Relaxed structures from a DFT study of these cases:
- solid Al(CH2SiMe3)3 (CH2SiMe3 has SMILES C[Si](C)(C)[CH2-]); molecular crystal, 2 formula units per primitive cell, hypothetical packing copied from the In analogue
- gaseous Al(CH2SiMe3)3 (CH2SiMe3 has SMILES C[Si](C)(C)[CH2-]); 2 formula units per primitive cell, hypothetical packing copied from the In analogue

They can include metastable forms, forms that only their symmetry keeps from distorting, and reference structures, such as a clean host or a free molecule. Many lattices were held, and may come from another functional.

The crystal (AlSi3C12H33), relaxed in rev-vdW-DF2 with the lattice free:
{"group": "P-1", "cell": {"a": 9.935, "b": 10.016, "c": 10.142, "alpha": 73.43, "beta": 68.65, "gamma": 77.49}, "sites": [["Al", "2i", 0.4595, 0.3636, 0.5676], ["C", "2i", 0.016, 0.7013, 0.5065], ["C", "2i", 0.0448, 0.415, 0.8207], ["C", "2i", 0.1333, 0.226, 0.0782], ["C", "2i", 0.1548, 0.1025, 0.8308], ["C", "2i", 0.2, 0.9013, 0.5133], ["C", "2i", 0.2528, 0.8088, 0.2327], ["C", "2i", 0.3121, 0.7039, 0.8363], ["C", "2i", 0.3335, 0.5855, 0.4968], ["C", "2i", 0.3714, 0.3092, 0.7817], ["C", "2i", 0.3745, 0.4285, 0.1803], ["C", "2i", 0.4297, 0.2437, 0.4581], ["C", "2i", 0.4634, 0.1124, 0.2051], ["H", "2i", 0.0103, 0.61, 0.4694], ["H", "2i", 0.0179, 0.2088, 0.1325], ["H", "2i", 0.0278, 0.3221, 0.3739], ["H", "2i", 0.0389, 0.0858, 0.8775], ["H", "2i", 0.0557, 0.2094, 0.5357], ["H", "2i", 0.0572, 0.4339, 0.7047], ["H", "2i", 0.0577, 0.5133, 0.8411], ["H", "2i", 0.0678, 0.6074, 0.116], ["H", "2i", 0.1371, 0.9932, 0.4624], ["H", "2i", 0.1427, 0.8795, 0.6313], ["H", "2i", 0.1517, 0.3127, 0.1137], ["H", "2i", 0.1617, 0.8868, 0.2108], ["H", "2i", 0.1896, 0.1083, 0.7132], ["H", "2i", 0.2009, 0.1305, 0.1161], ["H", "2i", 0.2173, 0.0088, 0.8794], ["H", "2i", 0.2411, 0.7981, 0.8022], ["H", "2i", 0.2582, 0.4278, 0.2457], ["H", "2i", 0.2625, 0.722, 0.1821], ["H", "2i", 0.2724, 0.5612, 0.6148], ["H", "2i", 0.2843, 0.6136, 0.8141], ["H", "2i", 0.2852, 0.6854, 0.9551], ["H", "2i", 0.307, 0.5131, 0.4472], ["H", "2i", 0.307, 0.9312, 0.4934], ["H", "2i", 0.31, 0.2421, 0.4957], ["H", "2i", 0.3478, 0.096, 0.2485], ["H", "2i", 0.3528, 0.8595, 0.1783], ["H", "2i", 0.3847, 0.4305, 0.0678], ["H", "2i", 0.3858, 0.3878, 0.8319], ["H", "2i", 0.408, 0.527, 0.1788], ["H", "2i", 0.4418, 0.2127, 0.815], ["H", "2i", 0.4736, 0.1358, 0.504], ["H", "2i", 0.4738, 0.9837, 0.7503], ["H", "2i", 0.4993, 0.1256, 0.086], ["Si", "2i", 0.1799, 0.2648, 0.8743], ["Si", "2i", 0.2071, 0.749, 0.4359], ["Si", "2i", 0.4897, 0.2702, 0.2556]]}

A free molecule (1 Al, 12 C, 33 H and 3 Si atoms), relaxed in rev-vdW-DF2:
49
pbc="F F F"
H -1.67 1.828 -4.124
H -2.401 3.308 -3.459
H -3.289 1.766 -3.393
H 0.65 2.547 -0.562
H 0.082 3.764 -1.722
H 0.864 2.283 -2.312
H -3.613 2.11 -0.283
H -2.737 3.654 -0.41
H -2.183 2.407 0.73
H 0.292 -2.577 3.492
H -0.802 -3.025 2.167
H -1.39 -3.037 3.844
H -3.74 -1.106 2.994
H -3.122 -1.138 1.329
H -3.369 0.417 2.153
H -0.245 0.075 5.127
H -1.571 1.155 4.641
H -1.936 -0.423 5.38
H 2.758 1.084 -0.372
H 3.756 -0.011 0.611
H 4.388 0.642 -0.918
H 1.855 -1.559 -3.649
H 3.113 -0.302 -3.648
H 1.481 0.072 -3.052
H 4.503 -2.859 -0.513
H 5.019 -2.138 -2.057
H 3.789 -3.426 -2.039
H -1.077 -0.499 -2.329
H -2.353 -0.399 -1.103
H 0.912 0.155 2.236
H -0.4 1.262 1.761
H 1.659 -2.376 0.52
H 0.862 -2.725 -1.037
Al -0.061 -0.574 -0.001
C -2.291 2.223 -3.304
C 0.173 2.679 -1.549
C -2.61 2.568 -0.272
C -0.746 -2.495 3.132
C -3.034 -0.623 2.3
C -1.255 0.1 4.688
C 3.482 0.254 -0.424
C 2.26 -0.707 -3.079
C 4.151 -2.533 -1.504
C -1.349 -0.014 -1.373
C -0.105 0.197 1.802
C 1.303 -1.918 -0.421
Si -1.519 1.84 -1.627
Si -1.273 -0.689 2.977
Si 2.789 -1.239 -1.349

A free molecule (1 Al, 12 C, 33 H and 3 Si atoms), relaxed in rev-vdW-DF2:
49
pbc="F F F"
H 1.357 -3.177 -3.687
H -0.408 -2.984 -3.768
H 0.293 -4.432 -3.006
H -1.21 -2.367 0.424
H -1.337 -3.898 -0.464
H -2.055 -2.423 -1.145
H 2.829 -2.953 -0.919
H 1.751 -4.225 -0.296
H 1.89 -2.676 0.566
H -4.407 0.314 0.937
H -3.1 1.074 1.874
H -2.787 -0.411 0.947
H -4.255 0.332 -2.219
H -2.596 -0.304 -2.181
H -2.945 1.214 -3.036
H -3.817 3.739 0.337
H -3.736 3.784 -1.439
H -5.034 2.87 -0.631
H 3.275 3.294 2.066
H 2.076 3.088 0.771
H 1.542 3.226 2.459
H 3.535 0.531 -0.22
H 3.836 -0.826 0.886
H 4.749 0.69 1.067
H 3.077 -0.54 3.936
H 2.245 0.924 4.508
H 3.954 1.007 4.015
H 0.111 -0.268 -2.608
H 1.741 -0.431 -1.931
H -0.912 2.779 0.354
H -0.785 2.584 -1.414
H 0.043 0.541 2.347
H 0.864 -0.937 1.783
Al 0.141 0.53 -0.196
C 0.419 -3.345 -3.135
C -1.188 -2.812 -0.586
C 1.856 -3.137 -0.434
C -3.33 0.549 0.932
C -3.194 0.62 -2.141
C -3.966 3.139 -0.575
C 2.323 2.803 1.807
C 3.758 0.271 0.828
C 2.981 0.547 3.78
C 0.668 -0.601 -1.712
C -1.051 2.062 -0.476
C 0.782 0.153 1.619
Si 0.441 -2.452 -1.475
Si -2.871 1.605 -0.565
Si 2.446 0.931 2.014
